Relaxed structures from a DFT study of an N dangling bond (backed by two Si) near the interface of Si2N2O on Si(001)

They can include metastable forms and reference structures, such as a clean host or a free molecule. Learned potentials proposed many of the starting structures, and made any amorphous part.

A periodic cell (H7N50O25Si161, charge -1), relaxed in r2SCAN:
243
Lattice="11.5491 0 0 0 11.5491 0 -0.0578 0.2343 28.0609" pbc="T T T"
O 7.356 7.47 0.102
N 11.327 0.229 0.169
N 3.503 3.32 0.356
Si 9.493 3.921 0.714
Si 6.544 11.481 0.665
Si 1.379 0.329 0.889
Si 5.099 3.694 0.921
Si 5.894 7.624 0.856
Si 1.368 7.76 0.899
Si 9.703 0.101 0.981
Si 10.48 7.809 0.991
Si 2.078 4.019 1.13
Si 1.899 9.802 2.034
Si 5.815 1.805 2.102
Si 9.622 5.874 2.08
Si 5.965 9.64 2.091
Si 9.529 2.067 2.245
Si 5.583 5.708 2.185
Si 9.759 9.676 2.249
Si 1.672 2.085 2.406
Si 1.924 5.975 2.362
Si 7.643 5.814 3.445
Si 3.901 9.756 3.372
Si 3.808 1.916 3.481
Si 7.627 1.989 3.585
Si 11.475 5.774 3.596
Si 7.787 9.617 3.565
Si 0.095 9.746 3.613
Si 11.361 2.043 3.738
Si 3.826 5.928 3.689
Si 3.829 0.044 4.881
Si 3.833 3.88 4.867
Si 7.671 3.936 4.894
Si 7.682 7.704 4.911
Si 11.535 7.765 4.915
Si 3.867 7.897 4.913
Si 7.699 11.581 4.907
Si 11.513 0.075 5.009
Si 11.477 3.947 5.047
Si 5.744 3.937 6.248
Si 1.927 0.072 6.293
Si 5.758 0.061 6.253
Si 1.929 3.895 6.27
Si 9.542 3.935 6.335
Si 9.604 7.749 6.296
Si 1.925 7.787 6.271
Si 5.769 7.803 6.299
Si 9.579 11.595 6.332
Si 5.762 2.01 7.609
Si 1.94 5.828 7.611
Si 5.736 5.842 7.636
Si 1.923 1.997 7.651
Si 9.581 1.995 7.665
Si 9.587 5.84 7.689
Si 1.899 9.7 7.656
Si 5.763 9.725 7.664
Si 9.576 9.676 7.684
Si -0.019 2.001 8.996
Si 3.848 2.023 8.994
Si 7.657 2.007 9.015
Si 0.011 5.801 8.982
Si 3.824 5.819 9.014
Si 7.65 5.835 9.028
Si -0.02 9.692 9.021
Si 3.83 9.716 9.022
Si 7.658 9.722 9.056
Si 0.005 7.722 10.323
Si 3.826 7.756 10.334
Si -0.018 0.095 10.365
Si 3.837 0.128 10.369
Si 7.66 0.12 10.411
Si -0.004 3.9 10.398
Si 3.819 3.906 10.417
Si 7.663 3.903 10.415
Si 7.645 7.765 10.361
Si 9.615 7.73 11.639
Si 9.615 0.108 11.732
Si 1.912 0.166 11.726
Si 5.722 7.726 11.713
Si 1.917 7.76 11.696
Si 5.728 0.129 11.777
Si 1.895 3.9 11.816
Si 5.735 3.883 11.794
Si 9.614 3.896 11.766
Si 1.905 9.743 12.957
Si 5.697 9.677 12.992
Si 9.626 9.656 12.951
Si 5.749 5.816 13.121
Si 1.923 5.873 13.118
Si 9.576 5.862 13.064
Si 9.658 1.985 13.183
Si 1.889 2 13.265
Si 5.721 2.014 13.259
Si 7.67 9.544 14.212
Si 3.772 9.7 14.342
Si 0 9.826 14.285
Si 11.495 5.995 14.395
Si 7.734 1.945 14.533
Si 3.852 5.802 14.514
Si 7.679 5.779 14.477
Si 3.788 1.99 14.712
Si 11.518 2.046 14.699
Si 7.661 11.373 15.595
Si 3.778 7.805 15.722
Si 7.599 7.751 15.742
Si -0.022 7.998 15.676
Si 7.82 3.893 15.915
Si -0.004 4.198 15.86
Si 3.802 11.445 15.912
Si 11.443 11.497 15.944
Si 3.803 4.007 16.093
Si 9.556 8.221 16.92
Si 5.85 10.695 16.901
Si 1.857 7.868 17.089
Si 5.649 8.176 17.072
Si 5.892 3.672 17.235
Si 9.369 11.127 17.167
Si 9.734 4.434 17.338
Si 1.795 4.651 17.34
Si 1.834 11.108 17.262
O 9.293 1.019 17.995
N 1.68 6.31 18.034
N 1.924 9.448 17.977
N 9.109 9.599 18.037
N 6.086 2.196 18.261
H 10.083 3.35 18.28
O 5.302 7.255 18.418
O 1.486 3.502 18.489
Si 9.762 6.598 18.497
N 1.934 0.663 18.601
N 6.296 4.697 18.622
Si 6.159 0.496 18.734
N 8.253 7.175 19.109
Si 1.726 2.204 19.425
Si 5.485 5.978 19.439
Si 8.852 1.467 19.484
Si 6.641 3.271 19.507
Si 8.307 8.875 19.493
N 4.86 11.211 19.594
Si 3.326 0.346 19.712
Si 1.108 6.57 19.698
N 11.019 7.072 19.656
Si 1.678 9.457 19.688
N 7.507 0.485 19.869
H 7.873 6.711 19.933
O 6.804 9.416 19.855
N 3.371 2.054 19.962
N 8.244 3.027 19.963
N 4.079 5.126 19.978
O 0.103 9.677 20.008
N 2.113 7.911 20.341
O 10.128 1.173 20.436
N 2.53 10.637 20.608
Si 4.111 3.418 20.661
Si 10.844 8.453 20.725
O 5.705 3.127 20.841
N 1.327 5.313 20.783
O 6.23 6.454 20.831
Si 5.526 9.989 20.75
N 0.805 2.487 20.937
N 9.25 8.88 20.923
Si 2.991 5.475 21.244
N 4.726 8.584 21.407
Si 7.498 0.331 21.592
Si 10.842 2.066 21.594
Si 8.431 3.272 21.684
O 10.046 3.498 21.784
Si 1.333 3.903 21.784
Si 3.099 8.127 21.81
N 3.049 3.877 21.877
N 6.015 11.156 21.958
H 7.693 4.449 22.12
Si 5.971 7.495 22.136
O -0.022 8.224 22.186
Si 2.429 10.776 22.284
N 8.694 10.972 22.356
N 8.037 1.777 22.483
N 3.039 6.578 22.522
Si 8.59 9.26 22.5
N 7.174 8.454 22.685
O 3.607 11.735 22.74
O 1.072 11.42 22.832
N 2.6 9.256 22.988
Si 5.141 0.327 23.203
N 10.746 1.42 23.214
Si 9.125 0.707 23.405
N 5.153 2.043 23.369
H 6.032 2.541 23.43
N 0.794 4.256 23.433
N 5.373 6.352 23.455
Si 11.086 8.1 23.745
Si 0.802 1.075 23.884
O 7.945 6.046 23.869
N 10.536 6.51 23.931
N 9.724 9.133 23.928
N 2.184 2.12 23.961
Si 3.782 5.967 23.985
Si 3.858 2.602 24.29
N 3.479 4.308 24.45
Si 11.312 5.11 24.413
Si 6.518 5.976 24.602
Si 2.202 9.365 24.642
Si 1.876 3.675 24.669
Si 9.208 5.964 24.818
N 0.877 8.227 24.847
N 5.45 11.368 24.793
H 1.792 10.706 24.933
N 8.52 11.582 24.919
N 9.872 4.367 25.02
H 5.595 10.395 25.024
O 6.543 4.468 25.229
Si 9.184 10.032 25.278
O 0.553 0.706 25.45
N 3.21 6.786 25.406
O 6.423 7.089 25.797
O 3.439 9.307 25.759
N 0.679 5.529 25.863
Si 1.513 6.988 25.862
N 4.12 2.053 25.959
Si 5.422 0.962 26.059
O 8.061 9.214 26.146
N 6.857 1.962 26.166
O 8.924 6.713 26.235
N 9.792 1.753 26.343
N 1.624 3.229 26.341
O 10.388 10.494 26.299
Si 8.257 0.992 26.37
Si 9.759 3.449 26.444
Si 10.965 0.474 26.539
Si 6.871 3.634 26.596
Si 7.687 7.715 26.591
Si 3.551 7.945 26.643
Si 2.939 2.42 27.134
Si 0.797 4.424 27.248
N 8.367 3.9 27.368
N 1.988 7.659 27.393
O 5.456 11.642 27.451
O 5.784 4.244 27.589
H 10.021 8.185 27.642
N 10.787 4.001 27.699
O 4.704 8.022 27.744
O 2.41 1.003 27.792
N 8.143 0.293 28.012

A periodic cell (H7N50O25Si161, charge +1), relaxed in r2SCAN:
243
Lattice="11.5491 0 0 0 11.5491 0 -0.0578 0.2343 28.0609" pbc="T T T"
O 7.36 7.47 0.101
N 11.329 0.23 0.171
N 3.5 3.323 0.358
Si 9.494 3.923 0.704
Si 6.551 11.481 0.656
Si 5.899 7.623 0.848
Si 1.381 0.331 0.883
Si 5.095 3.691 0.918
Si 1.372 7.76 0.891
Si 9.708 0.102 0.975
Si 10.481 7.81 0.989
Si 2.076 4.023 1.123
Si 1.903 9.8 2.041
Si 5.813 1.803 2.115
Si 9.626 5.873 2.084
Si 5.966 9.639 2.096
Si 9.533 2.074 2.249
Si 5.594 5.707 2.19
Si 9.765 9.675 2.253
Si 1.681 2.09 2.412
Si 1.928 5.977 2.363
Si 7.649 5.811 3.445
Si 3.904 9.757 3.371
Si 3.811 1.909 3.487
Si 7.632 1.985 3.586
Si 11.479 5.777 3.595
Si 7.79 9.62 3.562
Si 0.101 9.748 3.615
Si 11.368 2.039 3.739
Si 3.833 5.924 3.687
Si 3.836 3.879 4.877
Si 7.674 3.937 4.901
Si 7.689 7.703 4.911
Si -0.01 7.764 4.921
Si 3.869 7.894 4.915
Si 3.837 11.588 4.891
Si 7.704 11.578 4.914
Si 11.521 0.075 5.018
Si 11.484 3.949 5.053
Si 1.935 0.07 6.299
Si 5.765 0.06 6.259
Si 1.935 3.89 6.278
Si 5.75 3.931 6.253
Si 9.547 3.93 6.336
Si 1.93 7.785 6.272
Si 5.775 7.803 6.294
Si 9.608 7.751 6.295
Si 9.584 11.595 6.335
Si 5.766 2.006 7.617
Si 1.943 5.83 7.618
Si 5.741 5.842 7.637
Si 1.928 1.991 7.66
Si 9.586 1.992 7.671
Si 9.592 5.841 7.687
Si 1.906 9.696 7.66
Si 5.77 9.721 7.665
Si 9.583 9.675 7.685
Si -0.015 2 8.998
Si 3.857 2.02 9.001
Si 7.663 2.005 9.019
Si 0.012 5.798 8.981
Si 3.832 5.816 9.016
Si 7.655 5.829 9.026
Si -0.015 9.691 9.02
Si 3.839 9.715 9.02
Si 7.666 9.719 9.054
Si 0.008 7.724 10.319
Si 3.834 7.757 10.334
Si -0.013 0.091 10.363
Si 3.843 0.119 10.37
Si 7.666 0.113 10.411
Si -0.003 3.899 10.395
Si 3.821 3.903 10.418
Si 7.666 3.903 10.415
Si 7.653 7.764 10.357
Si 9.62 7.722 11.639
Si 9.622 0.105 11.732
Si 1.918 0.167 11.721
Si 5.733 7.719 11.713
Si 1.921 7.758 11.689
Si 5.737 0.126 11.78
Si 1.896 3.901 11.811
Si 5.739 3.88 11.794
Si 9.618 3.893 11.763
Si 1.908 9.742 12.942
Si 9.629 9.652 12.947
Si 5.704 9.672 12.993
Si 5.754 5.813 13.119
Si 1.925 5.871 13.108
Si 9.576 5.856 13.06
Si 9.657 1.984 13.177
Si 1.891 2.001 13.255
Si 5.721 2.008 13.254
Si 7.684 9.531 14.224
Si 3.769 9.695 14.337
Si 0.011 9.827 14.283
Si 11.5 5.992 14.391
Si 7.737 1.943 14.533
Si 3.849 5.801 14.509
Si 7.684 5.768 14.477
Si 3.786 1.993 14.709
Si -0.027 2.051 14.694
Si 7.647 11.373 15.589
Si 7.593 7.735 15.747
Si 3.775 7.801 15.713
Si -0.032 7.995 15.666
Si 7.819 3.887 15.916
Si -0.004 4.197 15.854
Si 3.801 11.445 15.897
Si 11.439 11.505 15.926
Si 3.804 4.006 16.085
Si 9.557 8.221 16.918
Si 5.839 10.69 16.904
Si 1.855 7.865 17.092
Si 5.639 8.171 17.075
Si 5.888 3.666 17.241
Si 9.37 11.126 17.174
Si 9.736 4.432 17.339
Si 1.795 4.653 17.345
Si 1.825 11.106 17.268
O 9.289 1.018 17.988
N 1.679 6.313 18.029
N 1.914 9.446 17.966
N 9.101 9.595 18.024
N 6.088 2.193 18.256
H 10.1 3.353 18.28
O 5.296 7.25 18.415
O 1.489 3.499 18.481
Si 9.762 6.592 18.506
N 1.933 0.662 18.594
N 6.298 4.695 18.616
Si 6.16 0.497 18.739
N 8.251 7.173 19.1
Si 1.726 2.204 19.426
Si 5.483 5.973 19.44
Si 8.854 1.466 19.484
Si 6.645 3.27 19.507
Si 8.3 8.869 19.497
N 4.861 11.206 19.585
Si 3.328 0.344 19.712
Si 1.11 6.569 19.705
N 11.02 7.07 19.651
Si 1.675 9.456 19.689
O 6.8 9.414 19.84
N 7.511 0.482 19.864
H 7.861 6.704 19.917
N 3.374 2.052 19.952
N 8.249 3.027 19.956
N 4.078 5.12 19.972
O 0.097 9.674 19.992
N 2.113 7.911 20.335
O 10.135 1.169 20.426
N 2.527 10.636 20.602
Si 4.113 3.412 20.66
Si 10.845 8.454 20.724
O 5.707 3.122 20.836
N 1.329 5.309 20.779
O 6.235 6.45 20.825
Si 5.528 9.983 20.75
N 0.808 2.483 20.932
N 9.248 8.877 20.918
Si 2.994 5.469 21.244
N 4.728 8.578 21.401
Si 7.501 0.33 21.59
Si 10.845 2.061 21.589
Si 8.437 3.274 21.682
O 10.052 3.495 21.775
Si 1.334 3.898 21.784
Si 3.101 8.124 21.81
N 3.05 3.872 21.874
N 6.018 11.153 21.952
H 7.698 4.451 22.114
Si 5.97 7.489 22.134
O -0.019 8.23 22.181
Si 2.431 10.775 22.281
N 8.699 10.97 22.352
N 8.043 1.775 22.475
N 3.04 6.575 22.518
Si 8.594 9.262 22.501
O 3.611 0.191 22.721
N 7.174 8.455 22.672
O 1.073 11.416 22.829
N 2.607 9.256 22.985
Si 5.142 0.326 23.199
N 10.75 1.418 23.21
Si 9.131 0.706 23.4
N 5.159 2.042 23.367
H 6.038 2.54 23.426
N 0.795 4.253 23.43
N 5.375 6.352 23.453
Si 11.09 8.101 23.743
Si 0.807 1.072 23.88
O 7.945 6.052 23.867
N 10.539 6.512 23.925
N 9.725 9.132 23.927
N 2.188 2.117 23.957
Si 3.784 5.966 23.983
Si 3.864 2.603 24.284
N 3.481 4.307 24.446
Si 11.313 5.111 24.408
Si 6.519 5.978 24.602
Si 2.209 9.367 24.64
Si 1.88 3.672 24.662
Si 9.21 5.967 24.813
N 0.881 8.232 24.844
N 5.447 11.365 24.789
H 1.808 10.711 24.93
N 8.525 11.581 24.915
N 9.872 4.369 25.016
H 5.579 10.391 25.023
O 6.543 4.471 25.23
Si 9.186 10.031 25.278
O 0.557 0.706 25.448
N 3.21 6.784 25.405
O 6.422 7.092 25.797
O 3.446 9.305 25.758
N 0.676 5.534 25.861
Si 1.513 6.99 25.856
N 4.124 2.054 25.957
Si 5.423 0.961 26.053
O 8.062 9.217 26.148
N 6.86 1.96 26.166
O 8.926 6.715 26.233
N 9.795 1.754 26.346
N 1.626 3.231 26.337
O 10.387 10.495 26.305
Si 8.261 0.993 26.36
Si 9.762 3.451 26.438
Si 10.967 0.475 26.533
Si 6.874 3.633 26.592
Si 7.689 7.716 26.587
Si 3.556 7.942 26.639
Si 2.942 2.422 27.126
Si 0.797 4.427 27.239
N 8.37 3.899 27.366
N 1.989 7.66 27.391
O 5.458 11.646 27.452
O 5.788 4.234 27.595
H 10.018 8.182 27.641
N 10.79 3.999 27.698
O 4.702 8.015 27.749
O 2.415 1.009 27.799
N 8.148 0.296 28.017

A periodic cell (H7N50O25Si161, net moment 1 μB), relaxed in r2SCAN:
243
Lattice="11.5491 0 0 0 11.5491 0 -0.0578 0.2343 28.0609" pbc="T T T"
O 7.356 7.47 0.102
N 11.327 0.23 0.171
N 3.501 3.322 0.358
Si 9.492 3.923 0.709
Si 6.546 11.482 0.662
Si 1.379 0.33 0.887
Si 5.096 3.693 0.921
Si 5.895 7.624 0.853
Si 1.369 7.76 0.897
Si 9.704 0.102 0.979
Si 10.479 7.81 0.991
Si 2.076 4.021 1.127
Si 1.9 9.802 2.038
Si 5.813 1.805 2.109
Si 9.623 5.874 2.083
Si 5.965 9.64 2.094
Si 9.531 2.071 2.247
Si 5.587 5.708 2.188
Si 9.761 9.677 2.252
Si 1.676 2.088 2.41
Si 1.925 5.976 2.363
Si 7.645 5.813 3.446
Si 3.902 9.757 3.372
Si 3.809 1.913 3.484
Si 7.628 1.988 3.586
Si 11.476 5.776 3.596
Si 7.787 9.619 3.564
Si 0.097 9.748 3.615
Si 11.364 2.042 3.739
Si 3.828 5.926 3.689
Si 3.832 0.042 4.886
Si 3.834 3.88 4.872
Si 7.672 3.937 4.898
Si 7.685 7.704 4.912
Si 11.536 7.765 4.919
Si 3.867 7.896 4.915
Si 7.701 11.58 4.91
Si 11.516 0.076 5.014
Si 11.48 3.948 5.051
Si 1.93 0.071 6.297
Si 5.761 0.061 6.256
Si 1.931 3.893 6.275
Si 5.746 3.935 6.251
Si 9.543 3.933 6.336
Si 1.927 7.786 6.272
Si 5.771 7.804 6.297
Si 9.605 7.75 6.296
Si 9.581 11.595 6.334
Si 5.763 2.008 7.614
Si 1.941 5.83 7.615
Si 5.738 5.843 7.638
Si 1.925 1.994 7.656
Si 9.583 1.994 7.669
Si 9.589 5.841 7.689
Si 1.902 9.698 7.658
Si 5.765 9.724 7.665
Si 9.579 9.676 7.685
Si -0.018 2.001 8.998
Si 3.852 2.022 8.998
Si 7.66 2.006 9.018
Si 0.011 5.8 8.982
Si 3.827 5.818 9.016
Si 7.652 5.832 9.028
Si -0.018 9.692 9.021
Si 3.834 9.716 9.021
Si 7.661 9.721 9.055
Si 0.006 7.724 10.321
Si 3.829 7.757 10.335
Si -0.016 0.094 10.365
Si 3.839 0.124 10.37
Si 7.663 0.117 10.411
Si -0.004 3.9 10.397
Si 3.819 3.905 10.418
Si 7.664 3.904 10.415
Si 7.648 7.765 10.36
Si 9.617 7.726 11.64
Si 9.618 0.107 11.732
Si 1.914 0.167 11.724
Si 5.727 7.723 11.713
Si 1.918 7.759 11.693
Si 5.732 0.129 11.779
Si 1.895 3.901 11.814
Si 5.736 3.883 11.795
Si 9.616 3.895 11.765
Si 1.906 9.743 12.949
Si 9.627 9.654 12.949
Si 5.7 9.676 12.993
Si 5.75 5.815 13.12
Si 1.923 5.872 13.114
Si 9.575 5.859 13.063
Si 9.657 1.985 13.181
Si 1.889 2.001 13.26
Si 5.72 2.012 13.258
Si 7.677 9.538 14.219
Si 3.769 9.698 14.34
Si 0.005 9.827 14.284
Si 11.497 5.994 14.393
Si 7.735 1.945 14.534
Si 3.849 5.802 14.512
Si 7.681 5.774 14.478
Si -0.03 2.049 14.697
Si 3.786 1.992 14.711
Si 7.653 11.374 15.592
Si 7.595 7.743 15.745
Si 3.776 7.804 15.718
Si -0.029 7.997 15.671
Si 7.818 3.891 15.916
Si -0.005 4.198 15.858
Si 3.801 11.446 15.905
Si 11.44 11.502 15.935
Si 3.802 4.007 16.09
Si 9.556 8.222 16.92
Si 5.844 10.693 16.903
Si 1.855 7.867 17.092
Si 5.643 8.174 17.074
Si 5.889 3.67 17.239
Si 9.368 11.127 17.172
Si 9.734 4.434 17.34
Si 1.794 4.653 17.344
Si 1.828 11.107 17.266
O 9.289 1.019 17.992
N 1.678 6.312 18.032
N 1.918 9.448 17.972
N 9.104 9.598 18.03
N 6.086 2.195 18.259
H 10.09 3.353 18.282
O 5.297 7.253 18.417
O 1.487 3.501 18.486
Si 9.76 6.596 18.503
N 1.932 0.663 18.598
N 6.296 4.697 18.62
Si 6.158 0.497 18.738
N 8.25 7.175 19.105
Si 1.724 2.205 19.426
Si 5.482 5.976 19.441
Si 8.852 1.468 19.485
Si 6.642 3.271 19.508
Si 8.302 8.873 19.496
N 4.859 11.209 19.59
Si 3.326 0.345 19.713
Si 1.107 6.57 19.703
N 11.018 7.072 19.654
Si 1.675 9.457 19.69
O 6.801 9.416 19.848
N 7.508 0.484 19.867
H 7.865 6.709 19.926
N 3.371 2.054 19.958
N 8.245 3.028 19.959
N 4.077 5.123 19.975
O 0.099 9.676 20
N 2.111 7.912 20.339
O 10.13 1.172 20.432
N 2.527 10.637 20.605
Si 4.111 3.416 20.661
Si 10.843 8.454 20.725
O 5.705 3.125 20.839
N 1.326 5.311 20.782
O 6.231 6.452 20.829
Si 5.526 9.987 20.752
N 0.805 2.486 20.935
N 9.248 8.88 20.921
Si 2.991 5.473 21.245
N 4.725 8.581 21.404
Si 7.498 0.331 21.592
Si 10.842 2.064 21.592
Si 8.433 3.274 21.683
O 10.048 3.497 21.779
Si 1.332 3.901 21.785
Si 3.099 8.126 21.811
N 3.048 3.875 21.876
N 6.015 11.156 21.956
H 7.694 4.451 22.117
Si 5.969 7.493 22.136
O -0.022 8.228 22.184
Si 2.428 10.776 22.283
N 8.695 10.972 22.355
N 8.039 1.777 22.479
N 3.038 6.577 22.52
Si 8.59 9.261 22.502
N 7.172 8.455 22.679
O 3.608 11.738 22.732
O 1.071 11.419 22.83
N 2.602 9.257 22.987
Si 5.14 0.328 23.202
N 10.746 1.42 23.213
Si 9.126 0.707 23.403
N 5.154 2.044 23.368
H 6.033 2.542 23.429
N 0.793 4.255 23.432
N 5.372 6.352 23.455
Si 11.086 8.101 23.745
Si 0.803 1.074 23.883
O 7.943 6.049 23.869
N 10.536 6.512 23.929
N 9.723 9.133 23.928
N 2.184 2.119 23.96
Si 3.781 5.967 23.985
Si 3.859 2.603 24.288
N 3.478 4.308 24.449
Si 11.311 5.111 24.411
Si 6.517 5.977 24.603
Si 2.203 9.367 24.642
Si 1.876 3.674 24.666
Si 9.208 5.966 24.816
N 0.877 8.23 24.846
N 5.448 11.367 24.792
H 1.798 10.71 24.93
N 8.521 11.582 24.918
N 9.871 4.369 25.019
H 5.588 10.394 25.023
O 6.541 4.47 25.23
Si 9.183 10.032 25.279
O 0.554 0.706 25.449
N 3.209 6.787 25.406
O 6.422 7.091 25.798
O 3.439 9.308 25.76
N 0.677 5.531 25.862
Si 1.512 6.99 25.86
N 4.12 2.054 25.959
Si 5.421 0.962 26.057
O 8.06 9.216 26.148
N 6.858 1.962 26.167
O 8.924 6.715 26.234
N 9.793 1.754 26.346
N 1.623 3.23 26.34
O 10.386 10.495 26.303
Si 8.257 0.994 26.366
Si 9.76 3.45 26.442
Si 10.965 0.475 26.537
Si 6.871 3.634 26.595
Si 7.687 7.716 26.59
Si 3.552 7.944 26.642
Si 2.939 2.421 27.131
Si 0.796 4.426 27.244
N 8.367 3.9 27.368
N 1.987 7.659 27.393
O 5.456 11.645 27.453
O 5.785 4.241 27.593
H 10.019 8.183 27.642
N 10.787 4.001 27.699
O 4.701 8.019 27.747
O 2.411 1.006 27.796
N 8.144 0.295 28.015

A periodic cell (H7N50O25Si161, charge -1), relaxed in HSE06:
243
Lattice="11.5491 0 0 0 11.5491 0 -0.0578 0.2343 28.0609" pbc="T T T"
O 7.341 7.484 0.091
N 11.328 0.224 0.164
N 3.509 3.312 0.365
Si 9.506 3.92 0.722
Si 6.552 11.496 0.666
Si 5.884 7.629 0.849
Si 1.378 0.326 0.886
Si 5.099 3.688 0.939
Si 1.364 7.752 0.9
Si 9.708 0.105 0.974
Si 10.478 7.806 1.009
Si 2.085 4.013 1.132
Si 1.893 9.799 2.035
Si 5.82 1.804 2.12
Si 9.625 5.87 2.094
Si 5.964 9.646 2.087
Si 9.537 2.065 2.249
Si 5.582 5.713 2.189
Si 9.76 9.683 2.253
Si 1.675 2.08 2.407
Si 1.925 5.971 2.363
Si 3.899 9.758 3.37
Si 3.808 1.913 3.486
Si 7.641 5.814 3.45
Si 7.635 1.991 3.594
Si 11.478 5.773 3.602
Si 7.784 9.619 3.565
Si 0.095 9.746 3.616
Si 11.366 2.042 3.744
Si 3.826 5.93 3.693
Si 3.828 0.042 4.885
Si 3.835 3.879 4.867
Si 7.674 3.938 4.9
Si 7.682 7.706 4.912
Si 11.535 7.764 4.917
Si 3.865 7.901 4.913
Si 7.701 11.58 4.909
Si 11.516 0.075 5.012
Si 11.48 3.946 5.053
Si 5.744 3.937 6.25
Si 1.928 0.071 6.297
Si 5.758 0.061 6.255
Si 1.932 3.895 6.273
Si 9.544 3.937 6.339
Si 9.604 7.75 6.296
Si 1.925 7.788 6.272
Si 5.768 7.805 6.299
Si 9.58 11.595 6.334
Si 5.761 2.009 7.61
Si 1.941 5.829 7.611
Si 5.736 5.843 7.636
Si 1.924 1.997 7.654
Si 9.581 1.995 7.667
Si 9.587 5.842 7.691
Si 1.899 9.7 7.658
Si 5.763 9.726 7.665
Si 9.577 9.676 7.685
Si -0.019 2.002 8.997
Si 3.848 2.024 8.996
Si 7.657 2.007 9.016
Si 0.012 5.802 8.982
Si 3.824 5.82 9.015
Si 7.65 5.835 9.029
Si 3.83 9.718 9.022
Si 11.529 9.692 9.022
Si 7.659 9.723 9.056
Si 0.005 7.723 10.323
Si 3.826 7.757 10.333
Si -0.019 0.095 10.365
Si 3.836 0.128 10.37
Si 7.66 0.12 10.411
Si -0.005 3.901 10.399
Si 3.817 3.907 10.418
Si 7.662 3.904 10.415
Si 7.644 7.766 10.361
Si 9.615 7.729 11.638
Si 9.614 0.108 11.731
Si 1.911 0.166 11.726
Si 5.72 7.729 11.71
Si 1.917 7.76 11.695
Si 5.727 0.131 11.777
Si 1.894 3.9 11.816
Si 5.733 3.885 11.793
Si 9.613 3.896 11.766
Si 1.905 9.743 12.955
Si 5.696 9.679 12.991
Si 9.627 9.656 12.95
Si 5.746 5.82 13.116
Si 1.921 5.873 13.117
Si 9.575 5.862 13.063
Si 9.657 1.985 13.182
Si 1.887 1.999 13.264
Si 5.718 2.015 13.258
Si 7.669 9.547 14.208
Si 3.771 9.698 14.342
Si 0.001 9.827 14.284
Si 11.494 5.997 14.395
Si 7.732 1.948 14.53
Si 3.85 5.803 14.511
Si 7.674 5.784 14.47
Si 3.786 1.986 14.71
Si 11.515 2.044 14.698
Si 7.658 11.373 15.592
Si 3.774 7.805 15.723
Si 7.598 7.756 15.736
Si -0.025 8.001 15.676
Si 7.811 3.899 15.907
Si -0.008 4.199 15.859
Si 3.8 11.439 15.912
Si 11.443 11.494 15.945
Si 3.801 4.005 16.085
Si 9.551 8.229 16.919
Si 5.849 10.688 16.9
Si 1.853 7.865 17.092
Si 5.65 8.172 17.066
Si 5.888 3.664 17.235
Si 9.366 11.128 17.164
Si 9.722 4.446 17.325
Si 1.792 4.648 17.338
Si 1.835 11.101 17.269
O 9.29 1.012 17.999
N 1.678 6.306 18.032
N 1.922 9.444 17.98
N 9.108 9.603 18.031
N 6.084 2.19 18.258
H 10.05 3.359 18.268
O 5.311 7.241 18.404
O 1.494 3.489 18.478
Si 9.761 6.606 18.491
N 1.943 0.655 18.608
N 6.291 4.685 18.62
Si 6.158 0.491 18.735
N 8.255 7.184 19.103
Si 1.731 2.201 19.427
Si 5.484 5.97 19.434
Si 8.847 1.463 19.484
Si 6.637 3.261 19.506
Si 8.31 8.882 19.487
N 11.02 7.069 19.649
N 4.863 11.209 19.594
Si 3.329 0.34 19.715
Si 1.108 6.566 19.695
Si 1.683 9.451 19.692
N 7.501 0.487 19.87
H 7.861 6.722 19.919
O 6.809 9.425 19.852
N 3.371 2.049 19.968
N 8.242 3.023 19.957
N 4.08 5.118 19.976
O 0.113 9.668 20.018
N 2.116 7.903 20.338
O 10.124 1.175 20.434
N 2.542 10.627 20.613
Si 4.111 3.418 20.658
Si 10.846 8.445 20.721
O 5.702 3.123 20.838
N 1.331 5.309 20.779
O 6.225 6.452 20.823
Si 5.534 9.992 20.754
N 0.804 2.488 20.932
N 9.256 8.888 20.914
Si 2.991 5.474 21.239
N 4.73 8.586 21.407
Si 7.498 0.331 21.591
Si 10.841 2.065 21.588
Si 8.433 3.264 21.676
O 10.044 3.493 21.776
Si 1.335 3.899 21.785
Si 3.103 8.127 21.803
N 3.05 3.879 21.875
N 6.015 11.16 21.962
H 7.695 4.439 22.116
Si 5.97 7.493 22.128
O -0.035 8.202 22.184
Si 2.434 10.77 22.29
N 8.691 10.97 22.357
N 8.043 1.772 22.477
N 3.052 6.578 22.512
Si 8.592 9.259 22.49
N 7.179 8.448 22.664
O 1.083 11.431 22.827
O 3.612 11.719 22.765
N 2.591 9.247 22.985
Si 5.146 0.327 23.213
N 10.749 1.416 23.205
Si 9.13 0.706 23.397
N 5.15 2.042 23.378
H 6.025 2.544 23.421
N 0.79 4.255 23.43
N 5.376 6.356 23.456
Si 11.078 8.092 23.742
Si 0.805 1.081 23.878
O 7.945 6.037 23.874
N 10.53 6.506 23.947
N 9.722 9.133 23.919
N 2.18 2.132 23.962
Si 3.784 5.97 23.979
Si 3.852 2.605 24.291
N 3.476 4.314 24.447
Si 11.309 5.105 24.414
Si 6.52 5.989 24.607
Si 2.187 9.351 24.638
Si 1.875 3.688 24.674
Si 9.203 5.958 24.829
N 0.868 8.212 24.842
N 5.466 11.377 24.802
H 1.754 10.687 24.919
N 8.532 11.592 24.917
N 9.873 4.369 25.032
H 5.587 10.406 25.045
O 6.544 4.496 25.262
Si 9.189 10.039 25.269
O 0.552 0.706 25.441
N 3.206 6.795 25.397
O 6.425 7.119 25.782
O 3.416 9.31 25.762
N 0.7 5.507 25.851
Si 1.512 6.979 25.854
N 4.122 2.06 25.958
Si 5.433 0.981 26.058
O 8.075 9.22 26.141
N 6.869 1.975 26.165
O 8.911 6.714 26.239
N 9.799 1.757 26.348
N 1.632 3.224 26.343
O 10.391 10.497 26.29
Si 8.264 0.999 26.37
Si 10.967 0.475 26.533
Si 9.767 3.45 26.455
Si 6.883 3.642 26.611
Si 7.686 7.727 26.586
Si 3.537 7.947 26.641
Si 2.944 2.419 27.138
Si 0.807 4.416 27.248
N 8.381 3.898 27.382
N 1.977 7.648 27.389
O 5.465 11.671 27.456
O 5.802 4.229 27.62
N 10.797 4.004 27.704
O 4.688 8.017 27.743
H 10.012 8.17 27.661
O 2.41 1.005 27.797
N 8.147 0.302 28.012
